Relaxed structures: CrFeCoSi

In CrFeCoSi, every Cr atom was replaced by Ti, V, Mn or Nb. Each began in the structure of CrFeCoSi, and the atoms and the lattice relaxed within its symmetry.

CrFeCoSi (F-43m), spin-polarized, relaxed in PBEsol (our DFT code):
{"group": "F-43m", "cell": {"a": 5.545}, "sites": [["Co", "4d", 0.25, 0.25, 0.75], ["Cr", "4a", 0, 0, 0], ["Fe", "4c", 0.25, 0.25, 0.25], ["Si", "4b", 0, 0, 0.5]]}

CrFeCoSi (F-43m), spin-polarized, relaxed in vdW-DF-cx (VASP):
{"group": "F-43m", "cell": {"a": 5.557}, "sites": [["Co", "4d", 0.25, 0.25, 0.75], ["Cr", "4a", 0, 0, 0], ["Fe", "4c", 0.25, 0.25, 0.25], ["Si", "4b", 0, 0, 0.5]]}

CrFeCoSi (F-43m), spin-polarized, relaxed in BEEF-vdW (VASP):
{"group": "F-43m", "cell": {"a": 5.613}, "sites": [["Co", "4d", 0.25, 0.25, 0.75], ["Cr", "4a", 0, 0, 0], ["Fe", "4c", 0.25, 0.25, 0.25], ["Si", "4b", 0, 0, 0.5]]}

TiFeCoSi (F-43m), spin-polarized, relaxed in vdW-DF-cx (VASP):
{"group": "F-43m", "cell": {"a": 5.67}, "sites": [["Co", "4d", 0.25, 0.25, 0.75], ["Fe", "4c", 0.25, 0.25, 0.25], ["Si", "4b", 0, 0, 0.5], ["Ti", "4a", 0, 0, 0]]}

TiFeCoSi (F-43m), spin-polarized, relaxed in BEEF-vdW (VASP):
{"group": "F-43m", "cell": {"a": 5.723}, "sites": [["Co", "4d", 0.25, 0.25, 0.75], ["Fe", "4c", 0.25, 0.25, 0.25], ["Si", "4b", 0, 0, 0.5], ["Ti", "4a", 0, 0, 0]]}

VFeCoSi (F-43m), spin-polarized, relaxed in PBEsol (our DFT code):
{"group": "F-43m", "cell": {"a": 5.586}, "sites": [["Co", "4d", 0.25, 0.25, 0.75], ["Fe", "4c", 0.25, 0.25, 0.25], ["Si", "4b", 0, 0, 0.5], ["V", "4a", 0, 0, 0]]}

VFeCoSi (F-43m), spin-polarized, relaxed in vdW-DF-cx (VASP):
{"group": "F-43m", "cell": {"a": 5.603}, "sites": [["Co", "4d", 0.25, 0.25, 0.75], ["Fe", "4c", 0.25, 0.25, 0.25], ["Si", "4b", 0, 0, 0.5], ["V", "4a", 0, 0, 0]]}

VFeCoSi (F-43m), spin-polarized, relaxed in BEEF-vdW (VASP):
{"group": "F-43m", "cell": {"a": 5.655}, "sites": [["Co", "4d", 0.25, 0.25, 0.75], ["Fe", "4c", 0.25, 0.25, 0.25], ["Si", "4b", 0, 0, 0.5], ["V", "4a", 0, 0, 0]]}

MnFeCoSi (F-43m), spin-polarized, relaxed in vdW-DF-cx (VASP):
{"group": "F-43m", "cell": {"a": 5.55}, "sites": [["Co", "4d", 0.25, 0.25, 0.75], ["Fe", "4c", 0.25, 0.25, 0.25], ["Mn", "4a", 0, 0, 0], ["Si", "4b", 0, 0, 0.5]]}

MnFeCoSi (F-43m), spin-polarized, relaxed in BEEF-vdW (VASP):
{"group": "F-43m", "cell": {"a": 5.607}, "sites": [["Co", "4d", 0.25, 0.25, 0.75], ["Fe", "4c", 0.25, 0.25, 0.25], ["Mn", "4a", 0, 0, 0], ["Si", "4b", 0, 0, 0.5]]}

MnFeCoSi (F-43m), spin-polarized, relaxed in r2SCAN (our DFT code):
{"group": "F-43m", "cell": {"a": 5.563}, "sites": [["Co", "4d", 0.25, 0.25, 0.75], ["Fe", "4c", 0.25, 0.25, 0.25], ["Mn", "4a", 0, 0, 0], ["Si", "4b", 0, 0, 0.5]]}

NbFeCoSi (F-43m), spin-polarized, relaxed in vdW-DF-cx (VASP):
{"group": "F-43m", "cell": {"a": 5.831}, "sites": [["Co", "4d", 0.25, 0.25, 0.75], ["Fe", "4c", 0.25, 0.25, 0.25], ["Nb", "4a", 0, 0, 0], ["Si", "4b", 0, 0, 0.5]]}

NbFeCoSi (F-43m), spin-polarized, relaxed in BEEF-vdW (VASP):
{"group": "F-43m", "cell": {"a": 5.873}, "sites": [["Co", "4d", 0.25, 0.25, 0.75], ["Fe", "4c", 0.25, 0.25, 0.25], ["Nb", "4a", 0, 0, 0], ["Si", "4b", 0, 0, 0.5]]}

TiFeCoSi (F-43m), held on the lattice of CrFeCoSi, spin-polarized, relaxed in PBEsol (our DFT code):
{"group": "F-43m", "cell": {"a": 5.545}, "sites": [["Co", "4d", 0.25, 0.25, 0.75], ["Fe", "4c", 0.25, 0.25, 0.25], ["Si", "4b", 0, 0, 0.5], ["Ti", "4a", 0, 0, 0]]}

TiFeCoSi (F-43m), held on the lattice of CrFeCoSi, spin-polarized, relaxed in vdW-DF-cx (VASP):
{"group": "F-43m", "cell": {"a": 5.557}, "sites": [["Co", "4d", 0.25, 0.25, 0.75], ["Fe", "4c", 0.25, 0.25, 0.25], ["Si", "4b", 0, 0, 0.5], ["Ti", "4a", 0, 0, 0]]}

TiFeCoSi (F-43m), held on the lattice of CrFeCoSi, spin-polarized, relaxed in BEEF-vdW (VASP):
{"group": "F-43m", "cell": {"a": 5.613}, "sites": [["Co", "4d", 0.25, 0.25, 0.75], ["Fe", "4c", 0.25, 0.25, 0.25], ["Si", "4b", 0, 0, 0.5], ["Ti", "4a", 0, 0, 0]]}
